Relaxed structures: Pm-3m ScPd3(110) on Ia-3 Gd2O3(110)

4 cells of ScPd3(110) on 1 of Gd2O3(110), with [1-1-2] along [1-1-1]; the film is strained by −4.5% and −4.5% in the plane and +4.9% along its normal. The learned potential PET-MAD placed the film on the substrate, for up to three pairs of terminations. DFT then relaxed up to 6 Å on each side of the interface, with the rest of the substrate held and the rest of the film rigid, and the same atoms of each slab alone.

The interface (40 Gd, 60 O, 60 Pd and 20 Sc atoms), relaxed in r2SCAN+rVV10:
180
Lattice="9.281 0 0 -3.0936 8.7502 0 0 0 46.08" pbc="T T F"
O 0.876 4.303 7.001
O 3.855 2.333 7.067
Gd 4.344 0.209 7.2
O 6.716 5.975 7.232
O 2.48 7.079 7.28
Gd 1.564 2.264 7.375
Gd 4.66 6.597 7.39
Gd -1.237 4.229 7.537
O 2.286 0.023 7.601
O -0.645 2.017 7.572
Gd 1.751 5.41 8.694
O 5.312 7.934 8.908
O 5.322 0.85 8.983
O 4.087 5.288 8.972
Gd -1.749 7.345 8.985
Gd 4.469 3.035 9.076
O 6.683 3.417 9.206
O -0.466 5.474 9.219
Gd 7.563 1.28 9.307
O 2.132 3.162 9.275
O -0.739 8.64 10.619
O 2.097 6.539 10.699
Gd 4.433 6.73 10.745
O -0.471 2.337 10.877
Gd 4.632 0 10.97
Gd -1.538 4.38 10.958
O 6.663 6.421 11.018
Gd 1.75 2.035 11.184
O 4.095 2.215 11.193
O 6.93 0.077 11.276
O 6.676 3.268 12.63
O 4.104 5.64 12.642
Gd -1.353 7.519 12.558
O -0.489 5.319 12.724
Gd 7.928 1.368 12.796
Gd 1.741 5.743 12.796
O 2.084 3.5 12.867
O 0.856 7.937 12.949
O 0.856 0.821 12.962
Gd 4.447 3.418 13.033
O 3.95 8.743 14.371
Gd 7.54 4.512 14.453
O -2.355 6.801 14.465
O 3.833 1.873 14.596
Gd 1.547 2.188 14.69
Gd 4.641 6.563 14.69
O -0.739 2.502 14.784
O 2.355 6.324 14.915
Gd 1.741 8.613 14.928
O 5.331 4.383 15.009
Gd 7.928 0.957 16.347
O 2.238 3.554 16.418
O -0.856 5.189 16.431
O 1.01 0.875 16.513
Gd 4.447 3.007 16.584
Gd -1.741 7.382 16.584
O 5.177 7.485 16.738
O 0.489 7.807 16.656
O 5.699 1.107 16.751
Gd 1.353 5.606 16.822
Gd 1.353 2.325 18.241
O 5.448 4.3 18.16
O 8.271 2.14 18.254
O 2.605 6.7 18.385
Gd 4.641 0 18.479
Gd -1.547 4.375 18.479
O 3.582 2.05 18.573
Gd 4.835 6.426 18.717
O -2.083 6.61 18.704
O 0.739 4.45 18.798
Gd 4.834 3.135 20.145
O 1.014 1.268 20.212
O 0.492 7.658 20.224
O 5.696 0.938 20.322
Gd 7.929 1.364 20.36
Gd 1.744 5.757 20.382
O 5.176 7.876 20.442
O 7.042 3.561 20.51
O 3.944 5.19 20.532
Gd -1.743 7.805 20.596
O 0.889 4.388 21.995
Gd 4.451 0.141 22.08
O 3.883 2.441 22.092
O 6.924 6.29 22.184
Gd 1.576 2.202 22.269
Gd 4.619 6.547 22.27
O 2.349 6.88 22.363
O 8.557 1.938 22.469
Gd -1.341 4.255 22.463
O 2.238 0.021 22.578
Gd 1.714 5.351 23.97
O 5.291 0.776 24.131
O 4.07 5.307 24.086
Gd -1.723 7.457 24.114
O 5.245 7.8 24.078
Gd 4.506 3.105 24.234
O 6.785 3.44 24.179
Gd 7.544 1.195 24.329
O 2.088 3.052 24.289
O -0.595 5.46 24.286
Sc 4.66 6.632 25.779
Sc -1.534 4.468 25.892
Sc 4.758 0.157 26.046
Sc 1.631 2.402 26.14
Pd 0.222 6.723 26.094
Pd 0.139 0.221 26.212
Pd 3.141 4.587 26.431
Pd 6.229 2.368 26.517
Pd -2.251 6.671 27.334
Pd 2.445 0.122 27.511
Pd 7.092 0.101 27.5
Pd -0.661 2.385 27.538
Pd 3.887 2.328 27.569
Pd 0.792 4.572 27.607
Pd 5.482 4.597 27.604
Pd 2.407 6.796 27.581
Pd 4.745 0.194 29.026
Pd 1.621 2.35 29.04
Pd -1.492 4.565 29.009
Pd 4.755 6.745 29.006
Sc 0.117 0.152 29.075
Sc 3.16 4.566 29.143
Sc 0.061 6.757 29.067
Sc 6.281 2.356 29.174
Pd 2.417 0.181 30.505
Pd 7.06 0.157 30.503
Pd -0.681 2.361 30.507
Pd 3.941 2.362 30.518
Pd 0.832 4.553 30.514
Pd 5.5 4.567 30.535
Pd -2.233 6.739 30.504
Pd 2.401 6.752 30.509
Pd 0.084 0.178 31.983
Sc 4.724 0.178 31.983
Sc 1.631 2.365 31.983
Pd 6.271 2.365 31.983
Sc -1.463 4.553 31.983
Pd 3.177 4.553 31.983
Pd 0.084 6.74 31.983
Sc 4.724 6.74 31.983
Pd 2.404 0.178 33.453
Pd 7.045 0.178 33.453
Pd -0.689 2.365 33.453
Pd 3.951 2.365 33.453
Pd 0.857 4.553 33.453
Pd 5.498 4.553 33.453
Pd -2.236 6.74 33.453
Pd 2.404 6.74 33.453
Sc 0.086 0.177 34.913
Pd 4.726 0.178 34.893
Pd 1.632 2.366 34.893
Sc 6.273 2.364 34.913
Pd -1.461 4.554 34.893
Sc 3.179 4.552 34.913
Sc 0.086 6.739 34.913
Pd 4.726 6.741 34.893
Pd 2.406 0.18 36.343
Pd 7.045 0.178 36.345
Pd -0.688 2.368 36.343
Pd 3.952 2.365 36.345
Pd 0.858 4.553 36.345
Pd 5.499 4.555 36.343
Pd -2.235 6.74 36.345
Pd 2.406 6.743 36.343
Pd 0.087 0.18 37.788
Sc 4.727 0.178 37.838
Sc 1.633 2.366 37.838
Pd 6.274 2.368 37.788
Sc -1.46 4.553 37.838
Pd 3.18 4.556 37.788
Pd 0.087 6.743 37.788
Sc 4.727 6.741 37.838
Pd 2.41 0.185 39.225
Pd 7.042 0.173 39.225
Pd -0.684 2.372 39.225
Pd 3.949 2.36 39.225
Pd 0.855 4.548 39.225
Pd 5.504 4.56 39.225
Pd -2.239 6.735 39.225
Pd 2.41 6.747 39.225

The strained slab of Pm-3m ScPd3(110) alone (60 Pd and 20 Sc atoms), relaxed in r2SCAN+rVV10:
80
Lattice="9.281 0 0 -3.0936 8.7502 0 0 0 26.88" pbc="T T F"
Pd 0.078 0.193 6.899
Pd 6.266 2.381 6.899
Pd 3.172 4.568 6.899
Pd 0.078 6.756 6.899
Sc 4.72 0.194 7.054
Sc 1.626 2.382 7.054
Sc -1.468 4.569 7.054
Sc 4.72 6.757 7.054
Pd 2.395 0.189 8.289
Pd 7.043 0.199 8.291
Pd -0.698 2.376 8.289
Pd 3.95 2.387 8.291
Pd 0.856 4.574 8.291
Pd 5.489 4.564 8.289
Pd -2.238 6.762 8.291
Pd 2.395 6.751 8.289
Sc 0.079 0.194 9.832
Pd 4.719 0.193 9.792
Pd 1.625 2.381 9.792
Sc 6.266 2.381 9.832
Pd -1.468 4.568 9.792
Sc 3.172 4.569 9.832
Sc 0.079 6.756 9.832
Pd 4.719 6.756 9.792
Pd 2.399 0.194 11.264
Pd 7.039 0.193 11.264
Pd -0.695 2.381 11.264
Pd 3.945 2.38 11.264
Pd 0.851 4.568 11.264
Pd 5.493 4.569 11.264
Pd -2.242 6.755 11.264
Pd 2.399 6.756 11.264
Pd 0.078 0.193 12.729
Sc 4.719 0.193 12.729
Sc 1.625 2.38 12.729
Pd 6.266 2.38 12.729
Sc -1.469 4.568 12.729
Pd 3.172 4.568 12.729
Pd 0.078 6.755 12.729
Sc 4.719 6.755 12.729
Pd 2.398 0.193 14.199
Pd 7.039 0.193 14.199
Pd -0.695 2.38 14.199
Pd 3.945 2.38 14.199
Pd 0.852 4.568 14.199
Pd 5.492 4.568 14.199
Pd -2.242 6.755 14.199
Pd 2.398 6.755 14.199
Pd 4.72 0.194 15.639
Pd 1.627 2.381 15.639
Pd -1.467 4.569 15.639
Pd 4.72 6.756 15.639
Sc 0.08 0.192 15.659
Sc 6.267 2.379 15.659
Sc 3.174 4.567 15.659
Sc 0.08 6.755 15.659
Pd 2.4 0.196 17.089
Pd 7.04 0.193 17.091
Pd -0.694 2.383 17.089
Pd 3.946 2.38 17.091
Pd 0.853 4.568 17.091
Pd 5.494 4.571 17.089
Pd -2.241 6.755 17.091
Pd 2.4 6.758 17.089
Pd 0.081 0.196 18.534
Pd 6.268 2.383 18.534
Pd 3.175 4.571 18.534
Pd 0.081 6.758 18.534
Sc 4.721 0.193 18.584
Sc 1.628 2.381 18.584
Sc -1.466 4.568 18.584
Sc 4.721 6.756 18.584
Pd 2.404 0.2 19.971
Pd 7.037 0.188 19.971
Pd -0.689 2.388 19.971
Pd 3.943 2.376 19.971
Pd 0.849 4.563 19.971
Pd 5.498 4.575 19.971
Pd -2.244 6.751 19.971
Pd 2.404 6.763 19.971

The interface (40 Gd, 60 O, 60 Pd and 20 Sc atoms), relaxed in r2SCAN+rVV10:
180
Lattice="9.281 0 0 -3.0936 8.7502 0 0 0 46.08" pbc="T T F"
O 5.227 0.868 7.058
Gd 1.771 5.185 7.13
O 5.501 8.121 7.097
O 3.972 5.198 7.176
Gd 4.447 2.975 7.324
O -0.416 5.6 7.288
Gd -1.784 7.336 7.328
O 2.098 3.131 7.402
Gd 7.387 1.198 7.48
O 6.569 3.303 7.464
Gd 4.451 6.703 8.677
O -0.764 8.646 8.656
O 2.084 6.516 8.798
O -0.491 2.303 8.949
Gd -1.507 4.33 8.914
Gd 1.518 8.736 8.978
O 6.686 6.398 9.085
O 6.862 0.111 9.323
Gd 1.705 2.024 9.258
O 4.056 2.179 9.325
O 6.68 3.291 10.721
O 4.108 5.671 10.698
Gd -1.333 7.495 10.68
O -0.475 5.331 10.81
Gd 7.919 1.392 10.886
Gd 1.743 5.739 10.895
O 2.074 3.516 10.957
O 0.834 7.917 11.043
O 0.865 0.794 11.058
Gd 4.456 3.443 11.117
O 3.95 8.743 12.407
Gd 7.54 4.512 12.488
O -2.355 6.801 12.501
O 3.833 1.873 12.632
Gd 1.547 2.188 12.726
Gd 4.641 6.563 12.726
O -0.739 2.502 12.82
O 5.331 4.383 13.045
O 2.355 6.324 12.951
Gd 1.741 8.613 12.963
Gd 7.928 0.957 14.383
O 1.01 0.875 14.549
O 2.238 3.554 14.454
O -0.856 5.189 14.467
Gd 4.447 3.007 14.62
Gd -1.741 7.382 14.62
O 0.489 7.807 14.692
O 5.699 1.107 14.787
O 5.177 7.485 14.774
Gd 1.353 5.606 14.858
O 5.448 4.3 16.195
O 8.271 2.14 16.29
Gd 1.353 2.325 16.277
O 2.605 6.7 16.42
Gd 4.641 0 16.515
Gd -1.547 4.375 16.515
O 3.582 2.05 16.609
O -2.083 6.61 16.74
O 0.739 4.45 16.834
Gd 4.835 6.426 16.752
Gd 4.835 3.144 18.172
O 0.489 7.643 18.243
O 5.699 0.943 18.338
O 1.01 1.265 18.256
Gd 7.928 1.368 18.409
Gd 1.741 5.743 18.409
O 5.177 7.875 18.481
O 7.043 3.562 18.563
O 3.95 5.196 18.575
Gd -1.741 7.794 18.647
O 0.867 4.378 19.996
Gd 4.437 0.14 20.077
O 3.836 2.428 20.073
O 6.931 6.247 20.212
Gd 1.553 2.198 20.285
Gd 4.639 6.553 20.31
O 2.352 6.881 20.417
O 8.55 1.944 20.517
Gd -1.34 4.235 20.532
O 2.235 0.018 20.634
Gd 1.741 5.336 22.005
O 5.245 0.798 22.1
O 4.084 5.268 22.134
O 5.335 7.885 22.052
Gd 4.454 3.037 22.197
Gd -1.725 7.38 22.205
O 2.065 3.103 22.337
O 6.703 3.408 22.264
Gd 7.485 1.181 22.385
O -0.497 5.464 22.356
Gd 4.492 6.682 23.892
O -0.821 8.632 23.909
O -0.616 2.13 24.047
O 2.052 6.422 24.013
Gd -1.523 4.351 24.058
O 6.781 6.463 24.149
Gd 4.624 0.009 24.207
O 6.909 0.068 24.292
Gd 1.695 2.054 24.273
O 4.073 2.328 24.271
Sc -1.602 7.601 25.7
Sc 7.833 1.15 25.807
Sc 1.689 5.648 25.913
Pd 5.981 5.357 26.03
Sc 4.585 3.136 26.065
Pd 0.134 3.472 26.153
Pd 3.252 7.702 26.396
Pd 3.072 0.953 26.497
Pd -0.851 5.578 27.346
Pd 0.682 1.114 27.417
Pd 7.013 3.243 27.389
Pd 2.355 3.291 27.516
Pd 0.843 7.547 27.519
Pd 5.587 7.608 27.502
Pd 5.469 1.111 27.562
Pd 3.87 5.429 27.576
Pd 7.766 1.077 28.954
Sc 0.001 3.302 29.021
Pd 4.684 3.265 28.991
Pd 1.54 5.438 28.984
Sc 6.235 5.436 29.002
Pd -1.476 7.687 28.956
Sc 3.111 1.09 29.138
Sc 3.155 7.631 29.093
Pd -0.755 5.478 30.447
Pd 0.779 1.098 30.456
Pd 5.46 1.091 30.482
Pd 2.348 3.285 30.46
Pd 6.999 3.265 30.451
Pd 3.9 5.446 30.469
Pd 0.814 7.632 30.476
Pd 5.479 7.64 30.457
Pd 3.128 1.085 31.933
Sc 7.769 1.085 31.933
Pd 0.034 3.273 31.933
Sc 4.675 3.273 31.933
Sc 1.581 5.46 31.933
Pd 6.222 5.46 31.933
Sc -1.512 7.648 31.933
Pd 3.128 7.648 31.933
Pd 0.808 1.085 33.404
Pd 5.448 1.085 33.404
Pd 2.355 3.273 33.404
Pd 6.995 3.273 33.404
Pd -0.739 5.46 33.404
Pd 3.901 5.46 33.404
Pd 0.808 7.648 33.404
Pd 5.448 7.648 33.404
Pd 7.77 1.086 34.843
Pd 4.677 3.274 34.843
Pd 1.583 5.461 34.843
Pd -1.511 7.649 34.843
Sc 3.13 1.084 34.863
Sc 0.036 3.272 34.863
Sc 6.224 5.46 34.863
Sc 3.13 7.647 34.863
Pd 0.809 1.085 36.295
Pd 5.45 1.088 36.294
Pd 2.356 3.276 36.294
Pd 6.996 3.273 36.295
Pd -0.737 5.463 36.294
Pd 3.902 5.46 36.295
Pd 0.809 7.648 36.295
Pd 5.45 7.651 36.294
Pd 3.131 1.088 37.739
Pd 0.037 3.276 37.739
Pd 6.225 5.463 37.739
Pd 3.131 7.651 37.739
Sc 7.771 1.086 37.788
Sc 4.678 3.273 37.788
Sc 1.584 5.461 37.788
Sc -1.51 7.648 37.788
Pd 0.805 1.081 39.175
Pd 5.454 1.092 39.176
Pd 2.361 3.28 39.176
Pd 6.993 3.268 39.175
Pd -0.733 5.468 39.176
Pd 3.899 5.456 39.175
Pd 0.805 7.643 39.175
Pd 5.454 7.655 39.176

The interface (40 Gd, 60 O, 60 Pd and 20 Sc atoms), relaxed in r2SCAN+rVV10:
180
Lattice="9.281 0 0 -3.0936 8.7502 0 0 0 46.08" pbc="T T F"
O 0.876 4.303 6.819
O 3.855 2.333 6.885
Gd 4.344 0.209 7.018
O 6.716 5.975 7.05
O 2.48 7.079 7.098
Gd 1.564 2.264 7.193
Gd 4.66 6.597 7.208
O 2.286 0.023 7.419
O -0.645 2.017 7.39
Gd -1.237 4.229 7.354
Gd 1.751 5.41 8.512
O 5.312 7.934 8.726
O 5.322 0.85 8.801
O 4.087 5.288 8.789
Gd -1.749 7.345 8.802
Gd 4.469 3.035 8.893
O 6.683 3.417 9.024
O -0.466 5.474 9.037
Gd 7.563 1.28 9.124
O 2.132 3.162 9.093
O -0.739 8.64 10.437
O 2.097 6.539 10.517
Gd 4.433 6.73 10.562
O -0.471 2.337 10.694
Gd 4.632 0 10.787
Gd -1.538 4.38 10.776
O 6.663 6.421 10.836
Gd 1.75 2.035 11.002
O 4.095 2.215 11.011
O 6.93 0.077 11.094
O 6.676 3.268 12.447
Gd -1.353 7.519 12.376
O -0.489 5.319 12.542
O 4.104 5.64 12.46
Gd 7.928 1.368 12.613
Gd 1.741 5.743 12.613
O 2.084 3.5 12.685
O 0.856 0.821 12.779
O 0.856 7.937 12.767
Gd 4.447 3.418 12.851
O 3.95 8.743 14.188
Gd 7.54 4.512 14.27
O -2.355 6.801 14.283
O 3.833 1.873 14.413
Gd 1.547 2.188 14.508
Gd 4.641 6.563 14.508
O -0.739 2.502 14.602
O 2.355 6.324 14.733
Gd 1.741 8.613 14.745
O 5.331 4.383 14.827
Gd 7.928 0.957 16.165
O 2.238 3.554 16.236
O -0.856 5.189 16.249
O 1.01 0.875 16.331
Gd 4.447 3.007 16.402
Gd -1.741 7.382 16.402
O 0.489 7.807 16.474
O 5.699 1.107 16.568
Gd 1.353 5.606 16.64
O 5.177 7.485 16.555
O 5.448 4.3 17.977
O 8.271 2.14 18.072
Gd 1.353 2.325 18.059
O 2.605 6.7 18.202
Gd 4.641 0 18.297
Gd -1.547 4.375 18.297
O 3.582 2.05 18.391
Gd 4.835 6.426 18.534
O -2.083 6.61 18.522
O 0.739 4.45 18.616
O 1.018 1.278 20.049
Gd 4.826 3.146 19.988
O 0.485 7.655 20.053
O 5.677 0.936 20.158
Gd 7.907 1.353 20.151
Gd 1.753 5.74 20.197
O 5.18 7.878 20.24
O 7.058 3.568 20.31
O 3.951 5.217 20.342
Gd -1.762 7.809 20.404
O 3.748 2.338 21.831
O 0.889 4.361 21.826
Gd 4.398 0.113 21.88
O 6.921 6.304 22.007
Gd 1.491 2.157 22.134
Gd 4.601 6.574 22.12
O 8.54 1.836 22.242
O 2.328 6.904 22.17
Gd -1.387 4.261 22.279
O -0.905 8.717 22.434
O 3.95 5.021 23.449
O 6.476 3.194 23.454
Gd 1.725 5.31 23.751
Gd 4.375 2.96 23.919
Gd -1.792 7.362 23.954
O 5.217 0.739 24.092
Gd 7.442 1.217 24.062
O 5.265 7.819 24.092
O 2.025 3.077 24.276
O -0.582 5.469 24.259
Pd 2.78 0.738 24.98
Pd 2.822 7.478 25.029
Pd -0.164 3.092 25.052
Pd 5.848 5.1 25.062
Pd 0.425 0.758 26.304
Pd 0.47 7.283 26.326
Sc 5.117 7.357 26.296
Sc 5.08 0.761 26.435
Pd 6.688 2.913 26.376
Sc 2.041 2.967 26.431
Sc -1.037 5.184 26.351
Pd 3.492 5.168 26.364
Pd 4.337 2.95 27.731
Pd -1.875 7.33 27.72
Pd 2.759 0.741 27.785
Pd 7.421 0.738 27.753
Pd -0.314 2.925 27.836
Pd 1.224 5.132 27.806
Pd 5.869 5.136 27.796
Pd 2.769 7.312 27.821
Pd 5.115 7.333 29.246
Sc 0.464 0.754 29.308
Pd 5.101 0.778 29.255
Pd 2.03 2.948 29.267
Sc 6.648 2.955 29.294
Sc 3.565 5.138 29.292
Pd -1.091 5.156 29.254
Sc 0.452 7.33 29.299
Pd 2.789 0.768 30.72
Pd 7.425 0.769 30.712
Pd -0.307 2.958 30.717
Pd 4.337 2.956 30.723
Pd 1.239 5.143 30.72
Pd 5.878 5.144 30.719
Pd -1.856 7.331 30.72
Pd 2.787 7.332 30.715
Pd 0.464 0.766 32.185
Sc 5.105 0.766 32.185
Sc 2.011 2.953 32.185
Pd 6.651 2.953 32.185
Sc -1.083 5.141 32.185
Pd 3.558 5.141 32.185
Pd 0.464 7.328 32.185
Sc 5.105 7.328 32.185
Pd 2.784 0.766 33.656
Pd 7.425 0.766 33.656
Pd -0.309 2.953 33.656
Pd 4.331 2.953 33.656
Pd 1.237 5.141 33.656
Pd 5.878 5.141 33.656
Pd -1.856 7.328 33.656
Pd 2.784 7.328 33.656
Sc 0.471 0.771 35.109
Pd 5.109 0.772 35.112
Pd 2.016 2.959 35.112
Sc 6.658 2.959 35.109
Pd -1.078 5.147 35.112
Sc 3.564 5.146 35.109
Sc 0.471 7.334 35.109
Pd 5.109 7.335 35.112
Pd 2.787 0.769 36.575
Pd 7.422 0.761 36.551
Pd 4.329 2.949 36.551
Pd -0.306 2.956 36.575
Pd 1.235 5.137 36.551
Pd 5.881 5.144 36.575
Pd -1.859 7.324 36.551
Pd 2.787 7.332 36.575
Pd 0.435 0.724 37.982
Pd 6.622 2.912 37.982
Pd 3.528 5.099 37.982
Pd 0.435 7.287 37.982
Sc 5.132 0.798 38.062
Sc 2.038 2.986 38.062
Sc -1.055 5.173 38.062
Sc 5.132 7.361 38.062
Pd 2.766 0.743 39.353
Pd -0.328 2.931 39.353
Pd 5.86 5.118 39.353
Pd 2.766 7.306 39.353

The strained slab of Pm-3m ScPd3(110) alone (60 Pd and 20 Sc atoms), relaxed in r2SCAN+rVV10:
80
Lattice="9.281 0 0 -3.0936 8.7502 0 0 0 28" pbc="T T F"
Pd 2.871 0.873 6.853
Pd -0.223 3.06 6.853
Pd 5.964 5.248 6.853
Pd 2.871 7.435 6.853
Pd 0.486 0.781 8.154
Sc 5.186 0.865 8.178
Pd 6.673 2.969 8.153
Sc 2.092 3.053 8.179
Sc -1.002 5.24 8.178
Pd 3.58 5.157 8.154
Pd 0.486 7.344 8.153
Sc 5.186 7.428 8.179
Pd 2.818 0.798 9.59
Pd 7.464 0.807 9.618
Pd -0.276 2.986 9.59
Pd 4.371 2.994 9.619
Pd 1.277 5.182 9.618
Pd 5.912 5.173 9.59
Pd -1.817 7.369 9.619
Pd 2.818 7.361 9.59
Sc 0.51 0.816 11.086
Pd 5.148 0.812 11.066
Pd 2.054 3 11.066
Sc 6.697 3.003 11.087
Pd -1.039 5.187 11.066
Sc 3.604 5.191 11.086
Sc 0.51 7.378 11.087
Pd 5.148 7.375 11.066
Pd 2.829 0.814 12.523
Pd 7.468 0.811 12.537
Pd -0.264 3.002 12.523
Pd 4.374 2.999 12.537
Pd 1.28 5.186 12.537
Pd 5.923 5.189 12.523
Pd -1.814 7.374 12.537
Pd 2.829 7.377 12.523
Pd 0.51 0.815 13.992
Sc 5.15 0.815 13.992
Sc 2.056 3.002 13.992
Pd 6.697 3.002 13.992
Sc -1.037 5.19 13.992
Pd 3.603 5.19 13.992
Pd 0.51 7.378 13.992
Sc 5.15 7.378 13.992
Pd 2.83 0.815 15.462
Pd 7.47 0.815 15.462
Pd -0.264 3.002 15.462
Pd 4.377 3.002 15.462
Pd 1.283 5.19 15.462
Pd 5.923 5.19 15.462
Pd -1.811 7.378 15.462
Pd 2.83 7.378 15.462
Sc 0.516 0.821 16.916
Pd 5.155 0.821 16.919
Pd 2.061 3.009 16.919
Sc 6.704 3.008 16.916
Pd -1.032 5.196 16.919
Sc 3.61 5.196 16.916
Sc 0.516 7.383 16.916
Pd 5.155 7.384 16.919
Pd 2.833 0.818 18.382
Pd 7.468 0.811 18.357
Pd -0.261 3.006 18.382
Pd 4.374 2.998 18.357
Pd 1.281 5.186 18.357
Pd 5.927 5.193 18.382
Pd -1.813 7.373 18.357
Pd 2.833 7.381 18.382
Pd 0.48 0.774 19.788
Pd 6.667 2.961 19.788
Pd 3.574 5.149 19.788
Pd 0.48 7.336 19.788
Sc 5.178 0.847 19.869
Sc 2.084 3.035 19.869
Sc -1.01 5.223 19.869
Sc 5.178 7.41 19.869
Pd 2.812 0.793 21.159
Pd -0.282 2.98 21.159
Pd 5.905 5.168 21.159
Pd 2.812 7.355 21.159
